Relaxed structures: I4/mcm Ta2Si(101) on P4/mbm V3B2(110)

4 cells of Ta2Si(101) on 4 of V3B2(110), with [11-1] along [1-12]; the film is strained by +1.4% and −2.5% in the plane and +0.4% along its normal. The learned potential PET-MAD placed the film on the substrate, for up to three pairs of terminations. DFT then relaxed up to 6 Å on each side of the interface, with the rest of the substrate held and the rest of the film rigid, and the same atoms of each slab alone.

The interface (48 B, 24 Si, 48 Ta and 72 V atoms), relaxed in r2SCAN+rVV10:
192
Lattice="6.0051 8.0583 0 -6.0051 8.0583 0 0 0 35.84" pbc="T T F"
V -1.501 2.019 6.656
V 1.502 2.019 6.656
V -1.501 10.077 6.656
V 1.502 10.077 6.656
V -0.001 0.015 7.009
V 0.001 4.019 7.008
V -3.003 8.073 7.009
V -0.001 8.073 7.009
V 3.002 8.073 7.009
V -3.002 12.077 7.008
V 0.001 12.077 7.008
V 3.003 12.077 7.008
V -4.504 6.044 7.711
V -1.502 6.044 7.711
V 1.501 6.043 7.711
V 4.503 6.043 7.711
B -0.001 2.016 8.215
B -3.003 10.074 8.215
B -0.001 10.074 8.215
B 3.002 10.074 8.215
V -1.501 3.458 9.094
V 1.502 3.458 9.094
B -3.003 5.142 9.054
B -0.001 5.142 9.054
B 3.002 5.142 9.054
B -3.003 6.943 9.053
B -0.001 6.944 9.053
B 3.002 6.944 9.053
V -4.503 8.628 9.091
V -1.501 8.628 9.091
V 1.502 8.628 9.091
V 4.504 8.628 9.091
V -1.501 11.517 9.094
V 1.502 11.517 9.094
B -0.001 13.2 9.054
B -0.001 15.002 9.053
B 0 2.014 9.993
B -3.002 10.073 9.993
B 0 10.073 9.993
B 3.003 10.073 9.993
V -4.504 6.044 10.522
V -1.501 6.044 10.522
V 1.501 6.044 10.522
V 4.504 6.044 10.522
V -3.002 4.035 11.098
V 0 4.035 11.098
V 3.003 4.035 11.098
V -3.002 8.053 11.096
V 0.001 8.053 11.096
V 3.003 8.053 11.096
V 0 12.093 11.098
V 0.001 16.111 11.096
V -1.502 2.014 11.678
V 1.501 2.014 11.678
V -1.502 10.073 11.678
V 1.501 10.073 11.678
B -3.003 6.044 12.207
B 0 6.044 12.207
B 3.003 6.044 12.207
B 0 14.102 12.207
B 0.003 1.113 13.112
B 0 2.908 13.11
V -1.504 4.608 13.108
V 1.501 4.611 13.107
V -4.502 7.476 13.114
V -1.502 7.473 13.11
V 1.496 7.476 13.103
V 4.508 7.478 13.097
B -3.002 9.179 13.11
B -0.003 9.18 13.104
B 3.001 9.181 13.094
B -3.003 10.978 13.11
B 0.002 10.973 13.102
B 3.004 10.971 13.107
V -1.502 12.672 13.108
V 1.501 12.672 13.11
B -3.002 6.032 14.007
B -0.003 6.038 14.004
B 3.002 6.048 14.001
B 0.003 14.104 14.001
V -4.499 10.077 14.532
V -1.503 10.087 14.529
V 1.5 10.077 14.529
V 4.508 10.064 14.53
V -0.007 4.028 15.126
V 3.013 4.062 15.138
V -5.989 8.04 15.135
V -3.017 8.047 15.129
V -0.009 8.043 15.101
V 3.005 8.081 15.082
V -0.004 12.086 15.117
V 2.998 12.068 15.13
V -1.518 6.021 15.726
V 1.481 6.028 15.72
V 4.513 6.057 15.689
V 1.504 14.089 15.733
B 0.019 1.979 16.202
B -2.994 10.107 16.171
B -0.001 10.082 16.177
B 3.008 10.061 16.262
B 2.992 6.971 16.978
V -1.486 8.612 17.002
V -1.505 3.456 17.06
V 1.488 3.478 17.087
B -3.011 5.135 17.149
B -3.023 6.883 17.142
B -0.022 6.917 17.13
V 4.489 8.609 17.098
V 1.51 8.653 17.07
V 1.507 11.476 17.106
B -0.008 13.226 17.077
B -0.026 5.185 17.214
V -4.439 8.596 17.178
V -1.449 11.577 17.212
B 0.011 15 17.217
B 2.968 5.253 17.32
B -3.007 10.225 17.845
B 0.003 1.933 17.912
B -0.032 10.04 17.867
B 2.984 9.996 18.107
Si -1.269 13.872 18.801
Ta 1.4 13.871 18.812
Ta -1.672 6.282 18.93
Si -2.835 3.856 19.117
Si 0.297 7.834 19.149
Ta -0.093 3.759 19.236
Ta 2.847 7.671 19.153
Si -4.339 9.939 19.341
Ta -1.694 9.543 19.389
Ta 5.741 8.273 19.549
Ta 2.778 4.267 19.586
Ta 1.207 10.29 19.705
Ta -3.632 7.874 20.94
Ta 0.839 5.899 21.001
Ta 3.826 9.975 20.979
Ta -0.744 11.955 20.994
Si 0.27 14.381 21.175
Si -1.294 4.419 21.333
Si 1.769 8.351 21.348
Si -2.809 10.372 21.423
Ta 2.21 12.734 21.519
Ta 3.785 6.664 21.567
Ta 0.671 2.684 21.705
Ta -0.747 8.671 21.718
Ta -0.174 0.269 22.908
Ta 2.817 4.352 22.934
Ta 1.343 10.399 22.934
Ta -1.709 6.348 22.951
Si -4.226 6.669 23.214
Si 3.302 8.701 23.238
Si 0.267 4.698 23.278
Si -1.223 10.729 23.277
Ta -1.746 3.081 23.599
Ta 1.275 7.115 23.592
Ta -3.258 9.095 23.624
Ta -0.246 13.179 23.551
Ta 0.831 2.66 24.859
Ta 3.834 6.689 24.859
Ta -0.67 8.704 24.859
Ta 2.332 12.733 24.859
Si 1.778 5.103 25.221
Si -2.726 7.118 25.221
Si 4.781 9.133 25.221
Si 0.277 11.147 25.221
Ta -0.769 5.441 25.588
Ta -5.273 7.456 25.588
Ta 2.233 9.47 25.588
Ta -2.271 11.485 25.588
Ta -1.7 3.107 26.83
Ta 1.302 7.136 26.83
Ta -3.201 9.15 26.83
Ta -0.199 13.18 26.83
Si 0.299 1.463 27.135
Si 3.302 5.492 27.135
Si -1.202 7.506 27.135
Si 1.801 11.536 27.135
Ta 1.209 3.915 27.516
Ta -3.295 5.929 27.516
Ta 4.212 7.944 27.516
Ta -0.292 9.959 27.516
Ta -0.745 5.483 28.681
Ta -5.249 7.498 28.681
Ta 2.258 9.512 28.681
Ta -2.246 11.527 28.681
Ta -0.924 2.202 29.238
Ta 2.079 6.231 29.238
Ta -2.425 8.245 29.238
Ta 0.577 12.274 29.238
Si -2.805 3.922 29.309
Si 0.197 7.951 29.309
Si -4.306 9.965 29.309
Si -1.304 13.995 29.309

The strained slab of I4/mcm Ta2Si(101) alone (24 Si and 48 Ta atoms), relaxed in r2SCAN+rVV10:
72
Lattice="6.0051 8.0583 0 -6.0051 8.0583 0 0 0 24" pbc="T T F"
Si -2.758 3.805 6.911
Si 0.244 7.835 6.911
Si -4.26 9.849 6.91
Si -1.257 13.878 6.91
Ta -0.131 3.527 6.975
Ta 2.871 7.555 6.975
Ta -1.632 9.57 6.975
Ta 1.37 13.597 6.975
Ta 2.713 4.226 7.496
Ta -1.79 6.24 7.496
Ta 5.716 8.255 7.496
Ta 1.212 10.269 7.496
Ta 0.801 5.858 8.674
Ta -3.703 7.872 8.673
Ta 3.803 9.887 8.674
Ta -0.7 11.902 8.674
Si -1.283 4.282 9.088
Si 1.72 8.312 9.088
Si -2.784 10.326 9.088
Si 0.219 14.355 9.088
Ta 0.706 2.617 9.366
Ta 3.709 6.646 9.366
Ta -0.795 8.661 9.366
Ta 2.207 12.69 9.367
Ta 2.791 4.301 10.69
Ta -1.713 6.315 10.69
Ta 5.793 8.33 10.691
Ta 1.289 10.344 10.69
Si 0.251 4.64 10.998
Si -4.253 6.655 10.998
Si 3.253 8.669 10.998
Si -1.251 10.684 10.998
Ta -1.782 3.039 11.344
Ta 1.221 7.068 11.344
Ta -3.283 9.082 11.344
Ta -0.28 13.112 11.344
Ta 0.791 2.62 12.611
Ta 3.793 6.65 12.611
Ta -0.71 8.664 12.611
Ta 2.292 12.693 12.611
Si 1.738 5.064 12.973
Si -2.766 7.079 12.973
Si 4.74 9.093 12.973
Si 0.237 11.108 12.973
Ta -0.809 5.402 13.34
Ta -5.313 7.417 13.34
Ta 2.193 9.431 13.34
Ta -2.311 11.446 13.34
Ta -1.74 3.067 14.582
Ta 1.262 7.096 14.582
Ta -3.242 9.111 14.582
Ta -0.239 13.14 14.582
Si 0.259 1.423 14.886
Si 3.262 5.452 14.886
Si -1.242 7.467 14.886
Si 1.761 11.496 14.886
Ta 1.169 3.876 15.268
Ta -3.335 5.89 15.268
Ta 4.171 7.905 15.268
Ta -0.333 9.919 15.268
Ta -0.785 5.444 16.433
Ta -5.289 7.459 16.433
Ta 2.218 9.473 16.433
Ta -2.286 11.488 16.433
Ta -0.964 2.162 16.99
Ta 2.039 6.191 16.99
Ta -2.465 8.206 16.99
Ta 0.537 12.235 16.99
Si -2.845 3.882 17.061
Si 0.157 7.911 17.061
Si -4.347 9.926 17.061
Si -1.344 13.955 17.061

The interface (48 B, 24 Si, 48 Ta and 72 V atoms), relaxed in r2SCAN+rVV10:
192
Lattice="6.0051 8.0583 0 -6.0051 8.0583 0 0 0 36" pbc="T T F"
B 0.002 2.015 6.531
B -3.001 10.074 6.531
B 0.002 10.074 6.531
B 3.005 10.074 6.531
V -1.502 3.428 7.2
V 1.5 3.427 7.2
V -4.503 8.664 7.2
V -1.5 8.664 7.2
V 1.502 8.664 7.2
V 4.505 8.664 7.2
V -1.502 11.486 7.2
V 1.5 11.486 7.2
B -3.002 5.157 7.358
B 0.001 5.157 7.358
B 3.003 5.157 7.358
B -3.002 6.932 7.357
B 0.001 6.932 7.357
B 3.003 6.932 7.357
B 0.001 13.215 7.358
B 0.001 14.99 7.357
B -0.001 2.015 8.212
B -3.003 10.073 8.212
B -0.001 10.073 8.212
B 3.002 10.073 8.212
V -4.503 6.044 8.62
V -1.5 6.044 8.62
V 1.502 6.044 8.62
V 4.505 6.044 8.62
V 0 0.011 9.26
V 0 4.018 9.262
V -3.002 8.07 9.26
V 0 8.07 9.26
V 3.003 8.07 9.26
V -3.003 12.076 9.262
V 0 12.076 9.262
V 3.002 12.076 9.262
V -1.501 2.014 9.852
V 1.501 2.014 9.852
V -1.501 10.072 9.852
V 1.501 10.072 9.852
B -3.002 6.045 10.369
B 0 6.045 10.369
B 3.003 6.045 10.369
B 0 14.103 10.369
B -0.001 1.115 11.276
B 0 2.913 11.275
V -1.501 4.608 11.272
V 1.502 4.608 11.272
V -4.504 7.48 11.273
V -1.502 7.48 11.273
V 1.501 7.48 11.273
V 4.503 7.48 11.273
B -3.003 9.173 11.276
B -0.001 9.173 11.276
B 3.002 9.173 11.276
B -3.003 10.971 11.275
B -0.001 10.971 11.275
B 3.002 10.971 11.275
V -1.501 12.666 11.272
V 1.502 12.666 11.272
B -3.003 6.044 12.158
B 0 6.044 12.158
B 3.003 6.044 12.158
B 0 14.102 12.158
V -1.501 2.019 12.698
V 1.5 2.014 12.698
V -1.506 10.069 12.701
V 1.498 10.074 12.7
V -3.001 4.044 13.291
V -0.001 4.044 13.288
V 2.997 4.042 13.284
V -3.005 8.045 13.291
V -0.005 8.048 13.296
V 3 8.055 13.286
V -0.004 12.1 13.288
V 0.002 16.109 13.285
V -1.505 6.043 13.875
V 4.504 6.048 13.88
V 1.496 6.054 13.867
V 1.496 14.1 13.881
B 0.005 2.021 14.376
B -3.007 10.064 14.375
B -0.009 10.074 14.361
B 3 10.085 14.368
V 4.517 8.639 15.245
V -1.494 3.465 15.271
V 1.499 3.463 15.259
B -0.005 5.162 15.337
B 2.999 5.177 15.318
B -3.014 6.925 15.336
B 3 6.951 15.333
V -4.508 8.622 15.272
V -1.513 8.627 15.29
V 1.497 8.639 15.272
V -1.515 11.522 15.261
V 1.488 11.524 15.265
B 0 14.977 15.337
B -3.017 5.132 15.366
B -0.004 6.961 15.367
B -0.012 13.212 15.358
B -3.053 10.066 16.131
B -0.034 10.063 16.091
B 3.016 10.099 16.105
B 0.038 2.029 16.15
V -1.491 6.046 16.712
V 1.467 6.058 16.734
V -4.493 6.034 16.788
V 4.468 6.053 16.791
V -0.043 0.075 17.26
V 0.013 3.959 17.344
V 2.922 4.048 17.273
V 2.972 8.063 17.325
V -3.018 8.036 17.368
V -0.098 12.074 17.39
V -2.905 4.015 17.523
V 0.136 8.132 17.599
V -1.548 10.016 17.627
V 1.466 10.26 17.573
V 4.481 10.057 17.672
V -4.401 10.044 17.88
Si -2.968 6.007 19.095
Ta -0.4 5.815 19.264
Si 4.529 7.912 19.304
Si 1.501 4.005 19.395
Ta -4.921 7.593 19.412
Ta -1.869 11.837 19.465
Ta 2.612 9.626 19.56
Si 0.011 10.044 19.552
Ta 2.448 6.433 19.666
Ta -2.026 8.477 19.899
Ta 1.089 12.49 19.872
Ta -0.453 2.408 20.018
Ta -2.438 4.091 21.14
Ta 0.623 8.058 21.217
Ta -3.907 10.129 21.218
Ta -0.939 14.109 21.2
Si -1.46 6.507 21.517
Si 0.045 0.421 21.58
Si 2.983 4.539 21.572
Si 1.502 10.541 21.617
Ta 0.482 4.826 21.825
Ta -3.961 6.815 21.853
Ta 3.534 8.843 21.923
Ta -1.022 10.884 21.925
Ta -0.4 2.485 23.178
Ta 2.561 6.52 23.173
Ta -1.912 8.518 23.181
Ta 1.077 12.573 23.177
Si 0.041 6.856 23.488
Si -4.447 8.867 23.487
Si 3.056 10.912 23.484
Si -1.471 12.924 23.502
Ta -1.984 5.279 23.819
Ta -3.488 11.31 23.849
Ta -0.481 15.34 23.835
Ta 1.022 9.296 23.858
Ta 0.594 4.851 25.099
Ta -3.91 6.865 25.099
Ta 3.596 8.88 25.099
Ta -0.908 10.894 25.099
Si -1.462 3.265 25.46
Si 1.541 7.294 25.46
Si -2.963 9.309 25.46
Si 0.039 13.338 25.46
Ta 0.494 1.588 25.827
Ta 3.497 5.617 25.827
Ta -1.007 7.632 25.827
Ta 1.996 11.661 25.827
Ta -1.938 5.298 27.07
Ta 1.065 9.327 27.07
Ta -3.439 11.341 27.07
Ta -0.437 15.37 27.07
Si 0.062 3.653 27.374
Si 3.064 7.683 27.374
Si -1.439 9.697 27.374
Si 1.563 13.726 27.374
Ta 0.971 6.106 27.755
Ta -3.533 8.12 27.755
Ta 3.974 10.135 27.755
Ta -0.53 12.149 27.755
Ta 0.519 1.63 28.921
Ta 3.521 5.66 28.921
Ta -0.982 7.674 28.921
Ta 2.02 11.703 28.921
Si 1.461 4.098 29.548
Ta -1.161 4.392 29.477
Si -3.043 6.112 29.548
Si 4.464 8.127 29.548
Ta 1.841 8.421 29.477
Si -0.04 10.141 29.548
Ta -2.663 10.436 29.477
Ta 0.34 14.465 29.477

The interface (48 B, 24 Si, 48 Ta and 72 V atoms), relaxed in r2SCAN+rVV10:
192
Lattice="6.0051 8.0583 0 -6.0051 8.0583 0 0 0 38.4" pbc="T T F"
V -0.007 3.979 7.587
V -3.009 12.038 7.587
V -0.007 12.038 7.587
V 2.996 12.038 7.587
V -1.503 5.897 8.186
V 1.5 5.897 8.186
V -1.503 13.955 8.186
V 1.5 13.955 8.186
B 0.002 2.092 8.709
B -3.001 10.15 8.709
B 0.002 10.15 8.709
B 3.005 10.15 8.709
B -3.003 6.935 9.448
B -0.001 6.935 9.448
B 3.002 6.935 9.448
V -4.502 8.717 9.42
V -1.499 8.717 9.42
V 1.503 8.717 9.42
V 4.506 8.717 9.42
B -0.001 14.993 9.448
V -1.501 3.473 9.544
V 1.502 3.473 9.544
B -3.003 5.141 9.521
B -0.001 5.141 9.521
B 3.002 5.141 9.521
V -1.501 11.531 9.544
V 1.501 11.531 9.544
B -0.001 13.199 9.521
B 0.001 2.003 10.426
B -3.002 10.062 10.426
B 0.001 10.062 10.426
B 3.003 10.062 10.426
V -4.504 6.054 10.934
V -1.502 6.054 10.934
V 1.501 6.054 10.934
V 4.503 6.054 10.934
V 0.001 0.004 11.457
V -3.003 4.042 11.539
V 0 4.042 11.539
V 3.002 4.042 11.539
V -3.002 8.062 11.457
V 0.001 8.062 11.457
V 3.003 8.062 11.457
V 0 12.101 11.539
V -4.504 10.066 12.097
V -1.501 10.066 12.097
V 1.501 10.066 12.097
V 4.504 10.066 12.097
B -3.003 6.059 12.621
B 0 6.059 12.621
B 3.002 6.059 12.621
B 0 14.117 12.621
B 0 1.121 13.512
B 0 2.908 13.512
V -1.501 4.606 13.512
V 1.501 4.606 13.512
V -4.504 7.482 13.512
V -1.501 7.482 13.512
V 1.501 7.482 13.512
V 4.504 7.482 13.512
B -3.003 9.179 13.512
B 0 9.179 13.512
B 3.003 9.179 13.512
B -3.003 10.966 13.512
B 0 10.966 13.512
B 3.002 10.966 13.512
V -1.501 12.664 13.512
V 1.501 12.664 13.512
B -2.987 6.047 14.393
B 0.003 6.062 14.41
B 2.992 6.059 14.399
B -0.005 14.107 14.39
V 1.497 2.024 14.939
V -1.492 10.069 14.946
V 1.502 10.057 14.974
V 4.497 10.073 14.953
V 0.004 0.017 15.517
V -0.002 4.044 15.527
V 2.998 4.049 15.514
V -3 8.064 15.525
V 0.001 12.064 15.512
V 3.006 12.075 15.522
V 0.004 8.063 15.589
V 2.997 8.068 15.553
V -4.49 6.032 16.035
V -1.486 6.04 16.101
V 1.498 6.06 16.12
V 4.488 6.053 16.064
B -0.01 2.018 16.624
B -3.006 10.08 16.568
B 0.015 10.031 16.711
B 3.011 10.049 16.678
B -2.958 6.928 17.45
B -0.012 13.232 17.435
B -0.007 15.016 17.405
V 1.475 3.497 17.5
B -2.995 5.121 17.52
B 2.999 6.921 17.523
V -4.502 8.641 17.537
V -1.497 11.536 17.504
V 1.509 11.508 17.524
V -1.508 3.455 17.558
B -0.013 5.172 17.582
B 3.012 5.159 17.563
V 4.496 8.638 17.56
V -1.491 8.657 17.57
B -0.012 6.96 17.679
V 1.546 8.636 17.676
B -3.022 10.169 18.227
B -0.049 2.052 18.34
B 3.061 10.093 18.44
B -0.021 10.036 18.588
V -4.506 6.126 18.664
V 4.567 6.135 18.83
V -1.587 5.978 18.921
V 1.53 5.988 18.965
V 0.022 12.206 19.35
Si 1.492 2.158 19.642
V 0.033 4.08 19.61
V 2.932 11.942 19.637
V 2.954 4.266 19.738
Ta 0.083 7.996 20.107
Ta -1.905 9.961 20.076
Ta -1.239 1.718 20.304
Si 2.147 9.575 20.369
Si -2.346 7.38 20.886
Ta 3.058 7.168 21.02
Ta 1.627 13.835 21.025
Si -1.02 13.374 21.107
Ta -1.412 4.911 21.504
Ta 0.221 10.914 21.483
Ta -4.381 8.726 21.614
Ta 1.29 5.365 22.365
Ta 2.677 11.347 22.582
Ta -0.362 15.34 22.622
Ta -1.743 9.273 22.742
Si -3.789 10.976 22.711
Si -0.721 6.948 22.845
Si 3.721 8.99 22.786
Ta -0.271 2.606 23.053
Ta 1.225 8.608 23.148
Si 0.608 12.941 23.095
Ta -1.94 12.595 23.317
Ta -3.255 6.575 23.359
Ta 3.223 6.938 24.521
Ta -1.237 4.841 24.56
Ta -4.3 8.948 24.572
Ta 0.212 10.882 24.599
Si 0.715 6.538 24.807
Si 5.187 8.607 24.834
Si -2.343 10.571 24.902
Si 2.192 12.567 24.901
Ta 1.64 4.1 25.147
Ta -1.322 8.117 25.211
Ta 3.161 10.146 25.192
Ta 0.142 14.209 25.269
Ta -0.266 2.507 26.478
Ta -3.269 6.536 26.478
Ta 1.235 8.551 26.478
Ta -1.767 12.58 26.478
Si -2.321 4.093 26.839
Si 2.182 6.107 26.839
Si -5.324 8.122 26.839
Si -0.82 10.136 26.839
Ta -0.365 5.769 27.206
Ta 4.139 7.784 27.206
Ta -3.368 9.798 27.206
Ta 1.136 11.813 27.206
Ta 1.706 4.074 28.449
Ta -1.296 8.104 28.449
Ta 3.208 10.118 28.449
Ta 0.205 14.147 28.449
Si -0.798 3.704 28.753
Si 3.706 5.719 28.753
Si -3.8 7.733 28.753
Si 0.704 9.748 28.753
Ta 0.112 1.252 29.134
Ta -2.891 5.281 29.134
Ta 1.613 7.296 29.134
Ta -1.389 11.325 29.134
Ta -0.341 5.727 30.299
Ta 4.163 7.742 30.299
Ta -3.343 9.756 30.299
Ta 1.16 11.771 30.299
Ta -2.021 2.965 30.857
Si 0.601 3.26 30.927
Ta 2.483 4.98 30.857
Ta -5.024 6.994 30.857
Si -2.401 7.289 30.927
Ta -0.52 9.009 30.857
Si 2.103 9.303 30.927
Si -0.9 13.332 30.927
